Relaxed surfaces of CuAu3Zr2In2 (P-4m2)

Miller indices refer to the conventional cell with roughly a = 4.7 Å, c = 6.7 Å. A slab's termination, or an adsorbate's site, needn't be the most stable one. Unless it was free, the lattice is the bulk crystal's, which may come from another functional.

A (100) slab (9 Au, 3 Cu, 6 In and 6 Zr atoms), relaxed in r2SCAN with the first 8 atoms held:
24
Lattice="4.7159 0 0 0 6.7327 0 0 0 26.7899" pbc="T T F"
Au 2.358 0 12.216
In 0 1.626 12.216
Au 2.358 3.366 12.216
Zr 0 5.081 12.216
Cu 0 0 14.574
Zr 2.358 1.652 14.574
Au 0 3.366 14.574
In 2.358 5.106 14.574
In 0 1.682 7.334
Au 2.358 3.484 7.314
Au 2.358 6.649 7.542
Zr 0 5.031 7.719
Cu 0 0.074 9.834
Zr 2.358 1.647 9.799
Au 0 3.263 9.887
In 2.358 5.07 9.898
In 0 1.595 16.847
Zr 0 5.043 16.907
Au 2.358 6.657 16.965
Au 2.358 3.42 17.068
Cu 0 0.08 19.191
Zr 2.358 1.596 19.197
Au 0 3.156 19.252
In 2.358 5.149 19.564

A (101) slab (9 Au, 3 Cu, 6 In and 6 Zr atoms), relaxed in r2SCAN with the first 8 atoms held:
24
Lattice="4.7159 0 0 0 8.2201 0 0 0 25.6549" pbc="T T F"
Au 2.358 1.404 11.363
Cu 0 5.515 11.363
Zr 0 2.809 12.346
Zr 2.358 6.867 12.31
Au 0 0.052 13.294
Au 2.358 4.162 13.294
In 0 5.494 14.227
In 2.358 1.477 14.292
Au 0 2.614 7.746
Au 2.358 4.139 7.741
Cu 0 8.198 7.882
Au 2.358 6.947 7.989
Zr 2.358 1.386 8.617
Zr 0 5.486 8.678
In 2.358 4.239 10.515
In 0 8.13 10.463
Cu 0 2.796 15.055
Au 2.358 6.927 15.087
Zr 0 0.082 16.319
Zr 2.358 4.184 16.309
Au 2.358 1.466 17.247
Au 0 5.556 17.275
In 0 2.834 17.85
In 2.358 6.931 17.95

A (112) slab (15 Au, 5 Cu, 10 In and 10 Zr atoms), relaxed in r2SCAN:
40
Lattice="6.6694 0 0 0 9.4768 0 0 0 24.5565" pbc="T T F"
Au 3.297 2.426 7.298
In 4.916 9.409 7.275
In 4.955 4.862 7.407
Au 0.229 7.152 7.484
Au 0.133 2.411 7.635
Cu 3.154 7.137 7.613
Zr 1.755 0.045 7.667
Zr 1.683 4.765 7.782
Au 6.6 0.032 9.812
Zr 4.973 2.415 9.81
Zr 5.017 7.12 9.777
Cu 6.56 4.761 9.916
Au 3.37 0.036 9.958
Au 3.422 4.763 9.975
In 1.654 7.094 9.976
In 1.688 2.449 10.051
Zr 1.624 0.103 12.288
In 5.015 0.094 12.282
Cu 3.439 2.436 12.278
Au 6.541 2.436 12.278
Zr 1.624 4.77 12.268
In 5.015 4.779 12.275
Au 3.391 7.175 12.278
Au 6.59 7.175 12.278
In 1.688 2.424 14.505
Au 3.422 0.11 14.581
Cu 6.56 0.112 14.64
Au 3.37 4.837 14.599
In 1.654 7.255 14.58
Zr 4.973 2.457 14.746
Au 6.6 4.841 14.744
Zr 5.017 7.23 14.779
Zr 1.683 0.107 16.774
Au 0.133 2.462 16.921
Zr 1.755 4.828 16.889
Cu 3.154 7.213 16.943
In 4.955 0.011 17.149
Au 0.229 7.198 17.073
Au 3.297 2.447 17.259
In 4.916 4.941 17.281

A (201) slab (15 Au, 5 Cu, 10 In and 10 Zr atoms), relaxed in r2SCAN with the first 14 atoms held:
40
Lattice="4.7159 0 0 0 14.2674 0 0 0 26.1272" pbc="T T F"
Zr 2.358 6.354 11.384
In 0 13.464 11.376
Au 2.358 0.839 11.951
Au 0 7.973 11.951
Zr 0 2.457 12.518
In 2.358 9.615 12.526
Au 2.358 4.016 13.064
Cu 0 11.15 13.064
In 0 5.551 13.601
Zr 2.358 12.709 13.61
Au 0 0.06 14.176
Au 2.358 7.193 14.176
Zr 0 8.812 14.743
In 2.358 1.702 14.751
Au 2.358 2.476 7.797
In 2.358 11.257 8.204
Au 0 1.001 8.265
Zr 0 3.905 8.404
Au 2.358 5.513 8.581
Cu 0 12.61 8.74
In 0 7.058 9.156
Au 2.358 8.653 9.16
Zr 2.358 14.176 9.206
Zr 0 10.166 10.126
In 2.358 3.209 10.43
Cu 0 4.722 10.94
Au 2.358 11.845 10.975
Cu 0 3.242 15.117
Au 2.358 10.404 15.233
In 0 11.938 15.647
Zr 2.358 4.941 15.969
Au 0 6.529 16.663
Zr 0 0.845 16.931
In 2.358 8.063 17.128
Au 2.358 2.486 17.402
Cu 0 9.548 17.528
In 0 3.956 17.771
Zr 2.358 11.075 17.879
Au 2.358 13.926 17.866
Au 0 12.41 18.314
